Relaxed structures from a DFT study of EtOH adsorbed on chlorinated monoclinic HfO2(-111), with 2.3 terminal Cl and 6.9 bridging Cl per nm²

They can include metastable forms and reference structures, such as a clean host or a free molecule. Learned potentials proposed many of the starting structures, and made any amorphous part.

A slab (C2Cl24H6Hf36O61), relaxed in r2SCAN+rVV10 with the first 42 atoms held:
129
Lattice="11.8704 0 0 -4.9449 11.0328 0 0 0 32" pbc="T T F"
Cl 4.511 2.11 5
Cl -1.092 5.788 5.001
Cl 5.171 9.465 5
Cl -0.351 2.509 5.469
Cl 5.913 6.187 5.468
Cl 0.31 9.863 5.469
Cl 7.944 3.608 5.684
Cl 2.34 7.286 5.684
Cl -3.265 10.963 5.684
Cl 7.888 0.628 5.99
Cl 2.283 4.305 5.99
Cl -3.322 7.982 5.99
O 10.39 0.469 7.192
Hf 9.594 2.335 7.177
O 4.785 4.146 7.191
Hf 3.989 6.012 7.177
O -0.821 7.824 7.192
Hf -1.616 9.69 7.177
Hf 3.752 2.41 7.281
Hf -1.853 6.087 7.281
Hf 4.412 9.765 7.281
O 4.139 0.48 7.472
O -1.466 4.158 7.473
O 4.799 7.835 7.473
Hf 6.124 0.074 7.667
Hf 0.519 3.752 7.667
Hf 6.784 7.429 7.666
O 1.78 2.051 7.759
O 8.045 5.729 7.76
O 2.44 9.406 7.759
Hf 0.452 0.42 7.875
Hf 6.717 4.098 7.874
Hf 1.112 7.775 7.874
O 5.896 2.092 8.122
O 0.29 5.77 8.122
O 6.556 9.447 8.122
O -0.585 2.196 8.509
O 5.681 5.873 8.509
O 0.076 9.551 8.509
O 8.383 2.891 8.671
O 2.777 6.569 8.671
O -2.828 10.246 8.671
O 3.763 2.919 9.39
O -1.842 6.601 9.385
O 4.422 10.279 9.373
O 1.029 3.866 9.746
O 7.278 7.542 9.742
O 6.618 0.191 9.752
O 0.229 0.293 9.985
O 6.492 3.972 9.981
O 0.888 7.646 9.992
Hf 5.446 2.031 10.272
Hf -0.16 5.716 10.284
Hf 6.101 9.381 10.271
O -1.402 4.089 10.431
O 4.843 7.761 10.441
O 4.196 0.411 10.458
Hf -0.268 2.313 10.627
Hf 8.539 3.499 10.646
Hf 5.986 5.992 10.622
Hf 2.917 7.154 10.666
Hf 0.373 9.688 10.671
Hf -2.681 10.839 10.678
O 9.678 1.695 10.837
O 4.061 5.362 10.834
O -1.539 9.047 10.852
Hf 8.434 0.06 10.956
Hf 2.818 3.731 10.979
Hf -2.781 7.416 10.968
O 1.762 1.817 11.299
O 8.02 5.51 11.28
O 2.397 9.183 11.294
O 7.254 1.93 11.474
O 1.631 5.575 11.523
O -3.973 9.267 11.48
O 4.497 2.821 11.888
O -1.104 6.521 11.886
O 5.143 10.169 11.864
O -0.105 2.92 12.639
O 6.137 6.586 12.638
O 8.891 3.628 12.723
O 0.485 10.242 12.741
O 3.233 7.25 12.751
O -2.356 10.943 12.772
O 7.998 0.018 13.104
O -3.218 7.37 13.125
O 2.39 3.656 13.153
O 0.168 0.074 13.435
Hf 1.553 1.658 13.42
O 6.493 3.763 13.441
Hf 7.82 5.374 13.403
Hf 2.177 9.049 13.401
Hf 7.78 2.049 13.487
O 0.868 7.406 13.523
Hf -3.498 9.391 13.53
Hf 2.129 5.686 13.567
O 9.741 1.637 13.808
O 4.111 5.269 13.835
Hf 4.53 3.343 13.944
O -1.521 8.992 13.931
Hf -1.107 7.063 13.997
Hf 5.138 10.723 13.959
Hf -1.34 3.467 14.133
O -2.144 5.333 14.146
Hf 4.887 7.122 14.127
O 4.077 8.987 14.129
O 3.464 1.614 14.206
Hf -0.72 10.786 14.388
Cl 6.13 1.486 15.139
Cl 6.589 8.761 15.178
Cl 0.395 5.144 15.266
Cl 0.314 2.19 15.604
Cl 6.583 5.823 15.593
Cl 1.127 9.497 15.644
Cl -2.97 10.563 15.718
Cl 8.624 3.275 15.804
Cl 3.026 6.864 15.848
Cl 4.534 11.021 16.294
Cl 3.928 3.589 16.353
Cl -1.715 7.338 16.354
O 4.303 0.482 16.679
H 4.07 1.43 16.768
H -0.806 9.767 17.711
C -0.819 10.831 17.944
H 3.135 0.045 18.335
H 1.258 10.954 18.491
C 5.228 0.187 18.899
H 5.213 1.261 19.095
H 0.149 10.699 19.849

A slab (C2Cl24H6Hf36O61), relaxed in r2SCAN+rVV10 with the first 42 atoms held:
129
Lattice="11.8704 0 0 -4.9449 11.0328 0 0 0 32" pbc="T T F"
Cl 4.511 2.11 5
Cl -1.092 5.788 5.001
Cl 5.171 9.465 5
Cl -0.351 2.509 5.469
Cl 5.913 6.187 5.468
Cl 0.31 9.863 5.469
Cl 7.944 3.608 5.684
Cl 2.34 7.286 5.684
Cl -3.265 10.963 5.684
Cl 7.888 0.628 5.99
Cl 2.283 4.305 5.99
Cl -3.322 7.982 5.99
O 10.39 0.469 7.192
Hf 9.594 2.335 7.177
O 4.785 4.146 7.191
Hf 3.989 6.012 7.177
O -0.821 7.824 7.192
Hf -1.616 9.69 7.177
Hf 3.752 2.41 7.281
Hf -1.853 6.087 7.281
Hf 4.412 9.765 7.281
O 4.139 0.48 7.472
O -1.466 4.158 7.473
O 4.799 7.835 7.473
Hf 6.124 0.074 7.667
Hf 0.519 3.752 7.667
Hf 6.784 7.429 7.666
O 1.78 2.051 7.759
O 8.045 5.729 7.76
O 2.44 9.406 7.759
Hf 0.452 0.42 7.875
Hf 6.717 4.098 7.874
Hf 1.112 7.775 7.874
O 5.896 2.092 8.122
O 0.29 5.77 8.122
O 6.556 9.447 8.122
O -0.585 2.196 8.509
O 5.681 5.873 8.509
O 0.076 9.551 8.509
O 8.383 2.891 8.671
O 2.777 6.569 8.671
O -2.828 10.246 8.671
O 3.761 2.921 9.39
O -1.845 6.6 9.387
O 4.42 10.276 9.383
O 6.622 0.191 9.748
O 1.023 3.867 9.747
O 7.281 7.545 9.746
O 0.229 0.291 9.985
O 6.493 3.967 9.984
O 0.889 7.645 9.987
Hf 5.442 2.03 10.279
Hf -0.166 5.712 10.283
Hf 6.1 9.386 10.28
O 4.193 0.41 10.449
O -1.409 4.087 10.445
O 4.848 7.763 10.447
Hf -0.272 2.314 10.624
Hf 5.99 5.992 10.622
Hf 0.382 9.676 10.638
Hf 8.531 3.484 10.66
Hf 2.92 7.155 10.668
Hf -2.682 10.835 10.671
O 9.674 1.692 10.83
O 4.065 5.365 10.832
O -1.538 9.047 10.835
Hf 8.431 0.06 10.974
Hf 2.819 3.736 10.979
Hf -2.782 7.419 10.976
O 1.757 1.819 11.296
O 8.02 5.502 11.289
O 2.406 9.178 11.298
O 7.243 1.914 11.501
O 1.631 5.582 11.519
O -3.97 9.268 11.503
O 4.493 2.827 11.889
O -1.107 6.523 11.882
O 5.153 10.189 11.877
O -0.116 2.909 12.642
O 6.14 6.585 12.639
O 8.858 3.597 12.739
O 0.514 10.261 12.673
O 3.237 7.259 12.751
O -2.353 10.948 12.759
O 7.981 0.006 13.131
O 2.379 3.67 13.147
O -3.231 7.361 13.137
Hf 1.551 1.67 13.417
Hf 7.816 5.362 13.407
Hf 2.195 9.039 13.414
O 0.197 0.063 13.483
Hf 7.744 2.031 13.543
O 6.477 3.749 13.476
O 0.869 7.41 13.511
Hf 2.128 5.696 13.569
Hf -3.481 9.383 13.562
O 9.723 1.626 13.807
O 4.112 5.29 13.82
O -1.495 8.979 13.837
Hf 4.509 3.358 13.965
Hf -1.104 7.05 13.987
Hf 5.154 10.724 13.981
Hf -1.35 3.448 14.134
O -2.138 5.311 14.113
Hf 4.905 7.123 14.131
O 4.108 8.987 14.115
O 3.453 1.627 14.179
Hf -0.697 10.796 14.217
Cl 6.027 1.48 15.211
Cl 6.623 8.801 15.234
Cl 0.386 5.144 15.266
Cl 0.315 2.17 15.608
Cl 6.58 5.839 15.599
Cl 1.015 9.528 15.618
Cl 8.597 3.266 15.804
Cl 2.992 6.927 15.817
Cl -2.741 10.568 15.764
Cl 3.824 3.694 16.31
Cl -1.817 7.322 16.296
Cl 4.473 11.021 16.288
H 4.152 1.662 17.237
O 4.43 0.745 17.385
H -0.824 9.236 18.11
H 2.716 0.236 18.452
C 3.805 0.278 18.586
C -0.591 9.944 18.907
H 0.492 9.987 19.03
H 4.016 0.983 19.397
H -1.031 9.569 19.833
